Relaxed structures: ZrNiB4

In ZrNiB4, one Ni atom in 4 was replaced by Co or Pt. All runs used one cell of 24 atoms, in which the atoms and the lattice relaxed.

ZrNiB4 (Cmmm), relaxed in r2SCAN:
{"group": "Cmmm", "cell": {"a": 7.128, "b": 9.119, "c": 3.273}, "sites": [["B", "4h", 0.1213, 0, 0.5], ["B", "4j", 0, 0.4056, 0.5], ["B", "8q", 0.2241, 0.3414, 0.5], ["Ni", "4g", 0.1772, 0.5, 0], ["Zr", "4i", 0, 0.1966, 0]]}

ZrNiB4 (Cmmm), relaxed in r2SCAN+rVV10:
{"group": "Cmmm", "cell": {"a": 7.121, "b": 9.11, "c": 3.264}, "sites": [["B", "4h", 0.1213, 0, 0.5], ["B", "4j", 0, 0.4056, 0.5], ["B", "8q", 0.2242, 0.3414, 0.5], ["Ni", "4g", 0.1771, 0.5, 0], ["Zr", "4i", 0, 0.1967, 0]]}

ZrNiB4 (Cmmm), relaxed in HSE06:
{"group": "Cmmm", "cell": {"a": 7.113, "b": 9.105, "c": 3.251}, "sites": [["B", "4h", 0.1212, 0, 0.5], ["B", "4j", 0, 0.4053, 0.5], ["B", "8q", 0.2241, 0.3414, 0.5], ["Ni", "4g", 0.1771, 0.5, 0], ["Zr", "4i", 0, 0.1967, 0]]}

Co substituting for Ni in ZrNiB4 (Cmmm), 1 in 4, relaxed in r2SCAN:
{"group": "Imm2", "cell": {"a": 6.52, "b": 9.105, "c": 7.131}, "sites": [["B", "4c", 0.2471, 0, 0.1218], ["B", "4c", 0.2489, 0, 0.879], ["B", "8e", 0.247, 0.0937, 0.4993], ["B", "8e", 0.2475, 0.1578, 0.2751], ["B", "8e", 0.2494, 0.3414, 0.2243], ["Co", "2a", 0, 0, 0.3243], ["Ni", "2a", 0, 0, 0.6807], ["Ni", "2b", 0, 0.5, 0.177], ["Ni", "2b", 0, 0.5, 0.8225], ["Zr", "4d", 0, 0.1979, 0], ["Zr", "4d", 0, 0.3035, 0.4996]]}

Co substituting for Ni in ZrNiB4 (Cmmm), 1 in 4, relaxed in PBEsol:
{"group": "Imm2", "cell": {"a": 6.46, "b": 9.075, "c": 7.109}, "sites": [["B", "4c", 0.2471, 0, 0.8782], ["B", "4c", 0.2491, 0, 0.121], ["B", "8e", 0.2471, 0.0939, 0.5007], ["B", "8e", 0.2475, 0.1577, 0.7256], ["B", "8e", 0.2493, 0.3415, 0.775], ["Co", "2a", 0, 0, 0.6756], ["Ni", "2a", 0, 0, 0.3197], ["Ni", "2b", 0, 0.5, 0.1776], ["Ni", "2b", 0, 0.5, 0.8232], ["Zr", "4d", 0, 0.1979, 0], ["Zr", "4d", 0, 0.3032, 0.5002]]}

Co substituting for Ni in ZrNiB4 (Cmmm), 1 in 4, relaxed in r2SCAN+rVV10:
{"group": "Imm2", "cell": {"a": 6.504, "b": 9.097, "c": 7.124}, "sites": [["B", "4c", 0.2472, 0, 0.8782], ["B", "4c", 0.249, 0, 0.121], ["B", "8e", 0.2471, 0.0937, 0.5007], ["B", "8e", 0.2475, 0.1578, 0.725], ["B", "8e", 0.2494, 0.3413, 0.7756], ["Co", "2a", 0, 0, 0.6756], ["Ni", "2a", 0, 0, 0.3194], ["Ni", "2b", 0, 0.5, 0.1774], ["Ni", "2b", 0, 0.5, 0.8231], ["Zr", "4d", 0, 0.1979, 0.0001], ["Zr", "4d", 0, 0.3035, 0.5004]]}

Co substituting for Ni in ZrNiB4 (Cmmm), 1 in 4, relaxed in HSE06:
{"group": "Imm2", "cell": {"a": 6.472, "b": 9.083, "c": 7.123}, "sites": [["B", "4c", 0.2466, 0, 0.8786], ["B", "4c", 0.2487, 0, 0.1205], ["B", "8e", 0.2461, 0.0935, 0.5009], ["B", "8e", 0.2471, 0.1573, 0.7254], ["B", "8e", 0.2497, 0.3413, 0.7756], ["Co", "2a", 0, 0, 0.6752], ["Ni", "2a", 0, 0, 0.3177], ["Ni", "2b", 0, 0.5, 0.1771], ["Ni", "2b", 0, 0.5, 0.8227], ["Zr", "4d", 0, 0.1985, 0], ["Zr", "4d", 0, 0.3043, 0.5007]]}

Pt substituting for Ni in ZrNiB4 (Cmmm), 1 in 4, relaxed in r2SCAN:
{"group": "Imm2", "cell": {"a": 6.664, "b": 9.164, "c": 7.176}, "sites": [["B", "4c", 0.2398, 0.5, 0.6183], ["B", "4c", 0.2498, 0.5, 0.3789], ["B", "8e", 0.2397, 0.3392, 0.7763], ["B", "8e", 0.2404, 0.4048, 0.001], ["B", "8e", 0.2496, 0.1581, 0.7235], ["Ni", "2a", 0, 0, 0.6905], ["Ni", "2b", 0, 0.5, 0.1781], ["Ni", "2b", 0, 0.5, 0.8208], ["Pt", "2a", 0, 0, 0.321], ["Zr", "4d", 0, 0.198, 0.9947], ["Zr", "4d", 0, 0.304, 0.5014]]}

Pt substituting for Ni in ZrNiB4 (Cmmm), 1 in 4, relaxed in PBEsol:
{"group": "Imm2", "cell": {"a": 6.598, "b": 9.131, "c": 7.156}, "sites": [["B", "4c", 0.2396, 0.5, 0.6182], ["B", "4c", 0.2497, 0.5, 0.3788], ["B", "8e", 0.2394, 0.3395, 0.7755], ["B", "8e", 0.2405, 0.4047, 0.0011], ["B", "8e", 0.2496, 0.1579, 0.7243], ["Ni", "2a", 0, 0, 0.6896], ["Ni", "2b", 0, 0.5, 0.1783], ["Ni", "2b", 0, 0.5, 0.821], ["Pt", "2a", 0, 0, 0.321], ["Zr", "4d", 0, 0.1979, 0.9952], ["Zr", "4d", 0, 0.3034, 0.5011]]}

Pt substituting for Ni in ZrNiB4 (Cmmm), 1 in 4, relaxed in r2SCAN+rVV10:
{"group": "Imm2", "cell": {"a": 6.647, "b": 9.154, "c": 7.168}, "sites": [["B", "4c", 0.2396, 0.5, 0.6182], ["B", "4c", 0.2498, 0.5, 0.3789], ["B", "8e", 0.2396, 0.3392, 0.7762], ["B", "8e", 0.2403, 0.4048, 0.001], ["B", "8e", 0.2497, 0.1581, 0.7236], ["Ni", "2a", 0, 0, 0.6901], ["Ni", "2b", 0, 0.5, 0.1781], ["Ni", "2b", 0, 0.5, 0.8209], ["Pt", "2a", 0, 0, 0.3211], ["Zr", "4d", 0, 0.1978, 0.9949], ["Zr", "4d", 0, 0.3038, 0.5012]]}

Pt substituting for Ni in ZrNiB4 (Cmmm), 1 in 4, relaxed in HSE06:
{"group": "Imm2", "cell": {"a": 6.618, "b": 9.145, "c": 7.162}, "sites": [["B", "4c", 0.2396, 0.5, 0.3817], ["B", "4c", 0.2495, 0.5, 0.6209], ["B", "8e", 0.2401, 0.3392, 0.2237], ["B", "8e", 0.2404, 0.4046, 0.9992], ["B", "8e", 0.2495, 0.158, 0.2765], ["Ni", "2a", 0, 0, 0.3093], ["Ni", "2b", 0, 0.5, 0.1792], ["Ni", "2b", 0, 0.5, 0.8221], ["Pt", "2a", 0, 0, 0.6787], ["Zr", "4d", 0, 0.1979, 0.0048], ["Zr", "4d", 0, 0.3036, 0.4992]]}
